Relaxed structures: amorphous Ga37Sn30Zr22Zn11 oxide

A learned potential made each cell by melting and quenching, and DFT then relaxed it at 0 K.

A cell of the glass, with its volume free (Ga14O63Sn11Zn4Zr8), relaxed in r2SCAN+rVV10:
100
Lattice="10.6269 0 0 0 10.6269 0 0 0 10.6269" pbc="T T T"
Sn 6.212 4.313 0.004
O 9.225 2.45 0.65
O 8.297 10.557 0.746
O 7.399 5.82 0.834
O 9.887 7.673 0.931
O 4.769 5.422 0.979
O 3.193 1.228 1.072
Sn 7.325 1.672 1.237
O 1.469 2.963 1.227
O 6.925 8.223 1.24
Ga 3.036 4.464 1.261
Ga 0.326 6.166 1.374
Sn 4.065 10.058 1.404
O 2.149 6.033 1.606
O 2.278 8.976 1.624
Ga 5.613 6.931 1.731
O 6.863 3.559 1.846
Sn 0.312 9.325 1.775
O 5.936 0.232 1.89
Ga 10.407 3.076 1.895
O 9.827 4.856 2.104
O 0.707 0.541 2.541
O 4.516 8.246 2.479
Sn 7.584 9.739 2.499
Sn 7.92 5.073 2.778
Zr 2.39 1.686 2.972
O 3.08 3.655 3.009
O 0.647 7.562 2.987
O 8.056 1.181 3.126
Zr 2.694 7.486 3.166
O 6.151 6.049 3.299
O 9.478 9.591 3.262
O 3.726 0.165 3.363
O 0.187 2.617 3.705
O 8.51 6.673 3.895
Ga 10.151 0.674 4.042
O 6.668 9.019 4.103
O 3.315 5.904 4.23
O 8.196 3.745 4.288
O 5.566 3.006 4.426
Zn 5.013 4.841 4.424
Ga 7.197 2.049 4.541
Zn 10.289 6.976 4.543
O 0.449 5.175 4.783
O 2.715 8.743 4.777
Zr 4.728 9.789 4.826
Zr 2.316 4.268 4.953
Sn 6.857 7.198 5.003
O 2.852 2.203 5.088
O 0.954 0.315 5.323
O 6.043 0.713 5.33
Sn 9.898 3.614 5.338
O 9.082 1.54 5.502
O 5.008 7.879 5.554
O 6.2 5.46 5.864
Ga 1.493 9.267 6.05
Zr 4.749 2.211 6.132
O 0.098 8.051 6.092
O 3.79 4.359 6.33
O 0.913 3.179 6.414
O 3.808 0.232 6.512
O 7.982 6.893 6.673
O 8.333 9.546 6.65
Ga 9.284 0.422 7.017
Zr 1.806 1.537 7.071
O 8.951 4.013 7.057
O 6.382 2.981 7.176
Zn 4.057 7.309 7.181
Zr 7.198 5.007 7.515
O 0.127 5.648 7.719
Sn 9.586 7.519 7.67
O 2.556 8.899 7.686
O 0.365 10.621 7.679
O 3.512 2.484 7.858
Ga 7.028 9.422 7.941
O 5.45 8.488 8.005
O 6.068 0.371 8.344
Ga 3.792 4.328 8.346
O 3.061 6.08 8.338
O 8.702 1.325 8.527
Sn 4.213 10.076 8.469
Ga 6.981 2.028 8.656
O 5.539 4.985 8.832
Zr 9.954 4.09 8.93
Ga 1.367 6.308 8.934
O 0.771 2.567 9.023
O 8.573 6.142 8.996
O 0.47 7.938 9.034
O 2.517 0.527 9.054
O 8.388 8.749 9.057
Ga 1.252 9.646 9.061
O 7.858 3.791 9.335
Zn 9.646 0.826 10.155
Ga 2.243 2.121 10.24
O 3.314 3.713 10.163
O 6.085 2.257 10.335
O 0.45 5.301 10.267
O 4.324 9.289 10.27
Sn 8.22 7.435 10.528
O 0.402 10.245 10.595

A cell of the glass, with its volume free (Ga14O63Sn11Zn4Zr8), relaxed in r2SCAN+rVV10:
100
Lattice="10.8472 0 0 0 10.8472 0 0 0 10.8472" pbc="T T T"
Ga 3.842 1.405 0.168
O 10.56 6.454 0.169
O 10.795 9.926 0.178
O 0.445 3.462 0.455
O 5.079 8.41 0.637
Ga 1.782 10.119 0.579
O 5.522 5.624 0.664
Ga 6.715 0.862 0.916
O 7.888 2.325 0.926
Ga 3.77 5.099 1.001
O 2.085 1.174 1.124
O 3.691 3.235 1.385
Zr 9.143 9.074 1.427
O 9.04 4.508 1.538
O 7.758 10.401 1.477
O 5.028 0.985 1.761
O 7.743 7.503 1.878
Zr 1.65 2.924 1.991
Sn 10.515 5.794 2.058
Sn 5.684 7.166 2.089
O 2.28 9.4 2.191
Ga 7.767 3.503 2.438
O 1.409 5.045 2.522
O 3.897 6.123 2.56
O 10.223 7.656 2.731
Zn 3.958 10.043 2.801
O 6.078 3.78 2.943
O 10.287 10.26 2.948
Sn 4.653 2.442 3.226
Zn 0.957 8.807 3.446
O 5.276 8.756 3.402
O 0.504 2.398 3.534
O 8.435 2.221 3.62
Ga 8.356 7.038 3.605
O 2.987 3.545 3.849
O 6.57 6.333 3.774
O 9.27 5.405 3.875
O 3.596 0.768 3.993
Ga 2.728 5.634 3.963
Sn 10.014 0.954 4.078
O 1.999 7.28 4.384
O 8.147 8.638 4.496
O 5.804 1.827 4.842
Ga 6.34 8.807 4.901
Ga 5.904 5.722 5.349
Zr 1.634 2.881 5.435
O 1.091 4.805 5.423
Sn 7.602 2.4 5.477
O 0.534 9.223 5.524
O 0.594 1.046 5.614
O 4.063 5.627 5.574
O 8.837 0.676 5.746
Sn 4.477 0.537 5.837
Sn 9.955 5.104 5.782
O 9.632 3.129 5.874
O 10.235 7.029 5.875
Zn 9.412 8.852 5.931
O 6.907 4.284 5.953
Ga 1.149 7.462 5.982
O 6.083 10.212 6.023
O 6.163 7.411 6.216
O 3.398 2.309 6.273
Ga 1.421 10.47 6.541
O 3.165 10.186 6.722
Ga 3.568 6.136 7.315
Zr 10.01 1.621 7.428
O 0.967 2.723 7.423
O 8.824 5.431 7.396
O 2.065 7.161 7.532
O 5.259 1.365 7.568
O 7.791 2.338 7.569
O 8.54 8.847 7.631
Ga 6.825 8.156 7.785
Ga 7.491 4.229 7.913
O 2.901 4.504 7.918
Sn 4.227 3.022 7.992
O 0.279 10.764 7.969
Sn 6.75 0.516 8.501
O 5.7 4.273 8.46
O 4.451 7.052 8.68
O 10.695 7.799 8.688
O 5.945 9.526 8.722
O 0.269 5.224 8.839
O 8.66 0.401 8.909
O 7.182 6.766 8.923
Zr 1.334 3.606 9.239
Zr 9.889 9.598 9.182
O 10.275 2.493 9.263
Zr 9.161 6.512 9.29
O 3.177 2.476 9.602
Sn 1.365 6.77 9.614
O 8.269 4.56 9.701
Zn 5.697 5.847 9.673
Zr 4.253 8.806 9.82
O 5.857 1.177 10.171
O 2.276 8.345 10.309
O 8.742 8.404 10.364
O 3.359 10.563 10.359
O 2.491 5.27 10.497
Sn 9.307 3.29 10.766

A cell of the glass, with its volume free (Ga14O63Sn11Zn4Zr8), relaxed in r2SCAN+rVV10:
100
Lattice="10.6529 0 0 0 10.6529 0 0 0 10.6529" pbc="T T T"
Ga 5.287 0.562 -0.001
O 2.195 4.304 0.391
O 9.893 5.208 0.418
O 9.752 0.625 0.515
O 6.163 2.087 0.478
Zn 4.302 8.377 0.698
O 0.858 9.116 0.683
O 8.823 7.738 0.97
O 6.249 8.091 0.99
O 1.845 1.216 1.096
O 3.945 6.507 1.069
O 4.424 10.309 1.282
O 7.536 4.957 1.515
O 8.295 2.366 1.634
O 4.591 4.004 1.575
Zr 1.892 3.138 2.107
Ga 3.022 0.335 2.234
Zr 6.507 3.302 2.162
O 0.605 6.607 2.298
O 7.353 10.455 2.312
O 0.097 3.614 2.376
Zr 9.535 5.248 2.446
Sn 9.199 0.76 2.48
Ga 4.058 5.588 2.644
Zr 7.599 8.411 2.596
Sn 0.734 8.6 2.605
O 2.609 9.3 2.877
O 9.62 9.424 2.974
O 3.092 1.833 3.342
O 0.334 1.163 3.424
O 2.6 4.653 3.509
O 8.287 6.682 3.467
O 5.873 2.303 3.867
O 7.866 4.073 3.975
O 5.354 5.192 4.022
O 3.268 6.92 4.029
O 5.782 8.018 3.968
Ga 4.022 8.642 3.977
Zn 6.586 0.122 4.092
Ga 1.363 6.271 4.099
O 4.572 10.388 4.308
O 8.45 1.283 4.379
O 10.465 5.23 4.425
Ga 7.125 5.701 4.536
O 0.753 8.024 4.536
O 7.788 9.14 4.743
Zr 4.158 1.626 5.057
Zn 9.703 8.759 5.112
Sn 10.353 1.522 5.256
Sn 7.317 2.725 5.425
Sn 3.825 5.335 5.467
Ga 0.356 4.566 6.014
O 6.054 1.207 6.062
O 1.005 2.821 6.135
O 3.735 3.444 6.076
O 1.862 5.729 6.104
O 7.555 6.603 6.121
Zr 6.469 8.33 6.067
O 10.506 10.415 6.096
O 9.082 2.61 6.427
O 4.849 6.773 6.372
O 6.455 4.085 6.609
O 3.021 0.997 6.662
O 9.915 7.925 7.027
O 4.957 9.484 6.976
O 2.609 8.363 7.177
O 7.731 9.77 7.239
O 9.78 4.942 7.324
Ga 8.811 6.472 7.482
Zn 1.107 7.278 7.518
Sn 6.184 0.235 7.868
Zr 2.496 2.69 7.86
Sn 9.707 9.961 7.867
Ga 9.721 3.099 8.151
Sn 4.235 7.54 8.153
Zr 2.853 10.168 8.163
Ga 5.953 3.588 8.319
O 6.901 1.991 8.52
O 6.212 7.83 8.453
O 9.541 1.201 8.675
O 0.838 3.673 8.698
O 0.861 9.745 8.822
O 4.13 3.363 8.883
O 3.419 5.904 8.852
O 4.525 0.625 8.963
O 1.965 1.226 9.093
O 8.296 6.5 9.247
O 0.675 6.747 9.383
O 9.153 9.006 9.501
O 8.636 3.458 9.602
O 3.677 8.847 9.59
O 6.14 4.809 9.731
O 6.898 10.398 9.926
Ga 0.766 5.017 10.047
Sn 7.386 8.246 10.02
Sn 8.12 1.593 10.265
Ga 0.81 0.272 10.416
Sn 4.146 4.871 10.39
Ga 8.027 5.038 10.363
Ga 10.348 7.906 10.45

A cell of the glass, with its volume free (Ga14O65Sn11Zn4Zr9), relaxed in r2SCAN+rVV10:
103
Lattice="10.8705 0 0 0 10.8705 0 0 0 10.8705" pbc="T T T"
O 4.133 2.605 0.028
O 1.238 3.132 0.325
Sn 3.944 9.834 0.312
O 7.604 1.482 0.429
O 7.915 6.727 0.505
Ga 2.55 1.924 0.78
O 10.365 8.337 0.95
O 10.516 5.394 1.233
O 5.226 0.156 1.271
Ga 5.501 1.938 1.383
O 6.542 3.498 1.378
Sn 8.255 8.506 1.406
O 4.881 6.138 1.458
Ga 10.854 3.614 1.636
O 10.113 1.899 1.712
O 3.755 9.156 2.137
O 8.771 10.344 2.075
Ga 8.37 1.298 2.24
O 1.966 7.134 2.189
O 2.041 1.142 2.446
Zr 0.112 6.901 2.452
O 6.572 8.52 2.523
O 4.278 2.684 2.639
Zr 5.525 4.583 2.737
Sn 3.862 7.298 2.696
Zn 5.941 10.305 3.013
O 6.688 1.423 3.133
O 7.024 5.816 3.243
O 9.162 7.754 3.217
O 0.718 3.326 3.345
Ga 0.112 1.495 3.361
O 3.897 5.523 3.762
Zn 9.5 9.71 3.85
Sn 3.414 1.408 3.903
O 9.058 1.807 4.02
O 0.58 5.916 4.208
O 0.222 10.714 4.187
Zr 7.205 7.437 4.263
O 4.602 10.726 4.398
O 4.948 7.764 4.501
O 5.826 3.888 4.676
Ga 1.536 4.317 4.702
O 7.761 9.534 4.743
Sn 7.384 2.61 4.877
O 3.022 3.087 5.058
O 2.22 8.61 5.325
O 2.388 0.649 5.542
Zr 4.647 5.711 5.712
O 10.565 8.45 5.758
Zr 4.179 9.245 5.834
Sn 1.108 6.947 5.89
O 8.313 3.916 6.029
O 2.506 5.483 5.977
O 6.681 6.448 5.984
Zr 0.903 10.157 6.091
O 0.606 3.451 6.202
O 6.822 1.291 6.295
O 9.808 0.22 6.527
Sn 7.891 10.427 6.482
O 10.24 6.137 6.723
Sn 2.281 2.381 6.805
O 4.275 7.4 6.984
O 5.835 9.818 6.955
Sn 9.819 4.171 7.247
O 5.228 4.652 7.374
Ga 9.816 7.872 7.496
O 8.168 8.676 7.5
Ga 6.831 5.633 7.685
O 3.052 9.592 7.656
O 4.056 1.694 7.772
O 1.393 0.882 7.885
O 1.558 7.025 7.937
Ga 5.912 1.089 8.045
O 0.182 9.451 8.068
Ga 10.396 0.627 8.248
O 2.536 3.623 8.341
O 9.822 2.384 8.377
O 7.565 0.139 8.53
O 8.406 5.104 8.478
Ga 1.771 5.274 8.643
Ga 3.167 0.275 8.704
Sn 3.298 7.709 8.746
O 6.491 7.043 8.831
Zr 6.439 8.993 8.828
O 6.273 2.56 9.062
O 0.064 4.789 9.059
Zr 4.537 3.774 9.187
O 10.002 7.46 9.346
O 4.98 10.65 9.326
O 3.378 5.776 9.467
Zn 10.722 2.959 9.922
O 6.083 4.75 10.03
O 10.117 10.859 10.026
O 4.779 8.272 10.131
Sn 0.244 8.998 10.059
Ga 8.268 0.162 10.283
Zr 9.269 5.759 10.275
O 2.203 8.645 10.256
O 2.567 0.361 10.521
Ga 7.284 3.289 10.495
O 7.577 9.34 10.549
O 9.042 3.782 10.771
Zn 5.93 6.525 10.762

A cell of the glass, with its volume free (Ga14O65Sn12Zn4Zr8), relaxed in r2SCAN+rVV10:
103
Lattice="10.9328 0 0 0 10.9328 0 0 0 10.9328" pbc="T T T"
Zr 0.063 5.036 0.043
O 3.994 10.569 0.037
O 6.205 8.465 0.37
Sn 4.185 8.722 0.729
Zr 8.158 8.995 0.79
Sn 3.996 1.773 0.997
O 4.465 3.698 1.016
O 5.9 1.167 1.085
Ga 0.521 2.1 1.098
O 2.173 8.601 1.116
Zr 5.635 5.206 1.415
O 4.164 6.741 1.411
O 10.315 9.163 1.42
O 10.412 3.592 1.518
Sn 1.099 10.265 1.473
Ga 8.584 3.444 1.644
O 2.169 1.399 1.726
O 0.282 6.277 1.746
O 7.709 5.01 1.862
Zr 2.303 6.25 2.064
O 8.551 7.484 2.099
O 7.683 10.284 2.234
O 10.672 0.882 2.493
Ga 10.323 7.64 2.583
O 4.658 9.35 2.59
Zn 5.853 10.922 2.646
O 8.083 2.142 2.835
Ga 8.905 0.514 2.856
O 5.976 6.644 3.026
O 2.826 4.64 3.07
O 4.47 1.598 3.246
O 5.987 4.048 3.322
Sn 7.833 6.227 3.548
O 1.404 10.163 3.503
Ga 4.631 7.775 3.551
O 2.782 7.444 3.697
O 9.685 5.573 3.884
Sn 4.241 3.661 4.034
O 10.869 8.075 4.288
Zn 7.394 3.167 4.426
Ga 0.233 0.293 4.457
O 6.141 10.536 4.635
O 9.304 10.735 4.605
O 7.96 7.941 4.706
Sn 1.89 8.758 4.966
Zr 4.425 0.712 5.207
O 3.259 2.49 5.287
O 9.08 2.956 5.445
O 7.608 5.172 5.386
O 5.001 7.817 5.361
Ga 6.467 8.85 5.399
O 3.254 10.172 5.37
Zn 7.687 0.555 5.544
O 0.378 1.66 5.613
O 6.272 2.101 5.619
Sn 9.818 4.849 5.726
O 4.587 5.005 5.718
O 0.981 4.639 5.83
Sn 9.546 8.704 5.765
Ga 1.649 2.892 5.924
O 0.453 9.815 6.068
O 2.297 7.649 6.546
Ga 3.682 6.48 6.55
O 9.885 6.788 6.648
O 7.652 9.567 6.583
Sn 6.334 5.317 6.876
Ga 9.86 2.089 7.019
O 4.769 0.93 7.248
O 8.204 1.149 7.414
Ga 6.366 2.048 7.529
O 10.138 3.901 7.615
O 5.172 6.701 7.705
O 1.867 2.935 7.772
Ga 1.116 4.647 7.785
O 9.662 9.219 7.851
O 2.769 5.592 8.03
Ga 0.588 9.995 8.003
O 6.649 3.783 8.091
O 7.648 6.373 8.15
O 10.822 0.889 8.218
O 2.329 10.763 8.47
Zr 7.831 10.266 8.586
Zr 9.621 7.121 8.654
O 5.897 9.529 8.684
Sn 4.355 0.075 9.023
O 0.392 5.877 8.979
O 0.72 8.381 9.052
O 6.324 1.067 9.183
Sn 1.541 1.601 9.259
Sn 2.211 7.055 9.288
Zr 6.148 7.466 9.374
Zn 7.67 4.61 9.701
O 8.169 8.351 9.677
O 3.973 7.901 9.772
O 3.503 1.83 9.891
O 9.257 5.747 10.283
O 0.864 3.164 10.405
O 6.214 5.74 10.472
O 8.294 10.821 10.542
O 0.581 0.532 10.847
Ga 7.195 1.39 10.787
O 8.036 3.004 10.835
O 2.003 5.857 10.932

A cell of the glass, with its volume free (Ga14O64Sn11Zn5Zr8), relaxed in r2SCAN+rVV10:
102
Lattice="10.7699 0 0 0 10.7699 0 0 0 10.7699" pbc="T T T"
O 0.004 5.313 0.059
O 7.899 7.136 0.073
Zn 7.508 2.369 0.499
O 10.303 10.731 0.512
Zr 9.133 9.155 0.714
O 7.466 4.872 1.215
Sn 6.231 6.597 1.218
O 0.998 2.775 1.314
O 4.651 5.334 1.353
O 4.532 0.632 1.509
O 1.989 10.69 1.52
Sn 2.673 1.839 1.681
O 5.293 8.364 1.721
Sn 3.604 9.416 1.79
O 7.647 9.544 1.859
Zr 0.36 4.527 1.973
O 6.978 2.456 2.309
O 10.113 8.243 2.299
O 4.131 2.957 2.449
O 9.784 3.062 2.802
O 2.211 8.228 2.762
O 1.971 5.218 2.946
O 9.526 5.472 2.863
Ga 5.5 1.584 2.96
O 7.117 7.024 3.028
Zr 7.92 3.983 3.214
Ga 4.27 4.639 3.177
Zr 6.439 9.221 3.377
O 10.33 0.05 3.624
Sn 0.668 9.246 3.563
O 4.379 6.456 3.716
O 4.271 9.921 3.65
O 2.189 1.562 3.832
Sn 9.202 7.151 3.828
O 6.07 4.528 3.88
Ga 2.527 6.741 3.907
O 6.676 0.317 4.003
Zr 10.066 1.817 4.355
O 8.356 8.798 4.533
Ga 6.137 6.311 4.595
O 0.264 7.59 4.703
O 4.871 1.829 4.756
O 8.181 2.409 4.794
Sn 3.418 0.344 5.095
Ga 2.217 2.973 5.095
O 3.473 4.276 5.056
O 0.47 3.522 5.181
O 8.106 5.859 5.153
O 5.98 8.183 5.268
O 1.81 9.816 5.284
O 2.673 7.095 5.709
Zr 6.624 1.384 5.829
Ga 7.588 8.724 6.197
Zn 4.467 7.527 6.349
O 10.627 1.386 6.358
Ga 4.699 4.266 6.403
O 5.569 5.889 6.433
O 4.83 10.595 6.407
O 2.703 1.828 6.538
O 6.336 3.422 6.547
Sn 1.485 8.324 6.747
O 7.717 10.474 6.699
Ga 10.639 3.218 6.973
O 10.151 8.88 7.043
Sn 7.906 5.393 7.125
O 8.974 3.752 7.21
O 7.505 7.402 7.503
Ga 10.538 10.715 7.483
O 3.543 8.371 7.838
O 6.503 1.451 7.996
O 0.938 6.937 8.115
O 1.409 9.954 8.109
Ga 4.447 9.987 8.086
O 4.278 3.749 8.24
O 1.141 3.77 8.239
Ga 6.254 3.193 8.484
Zr 2.653 2.18 8.617
O 9.509 0.773 8.749
O 9.384 6.059 8.656
Ga 10.012 7.841 8.657
Sn 7.67 0.017 8.773
O 7.11 4.819 8.905
O 6.022 9.436 8.876
O 3.887 0.612 9.137
Ga 1.052 5.418 9.201
Ga 6.883 7.807 9.258
O 8.506 8.992 9.361
O 1.229 1.254 9.621
Zn 3.587 7.444 9.623
O 2.794 5.68 9.855
O 5.436 6.765 9.997
O 0.098 8.403 10.236
O 5.788 3.02 10.318
Sn 8.683 5.14 10.346
Zr 1.274 10.029 10.268
Sn 4.304 4.446 10.367
Zn 5.252 0.999 10.485
Zn 10.333 1.795 10.478
O 9.052 3.18 10.511
O 7.154 0.589 10.602
O 3.14 2.824 10.578
O 3.026 8.958 10.672
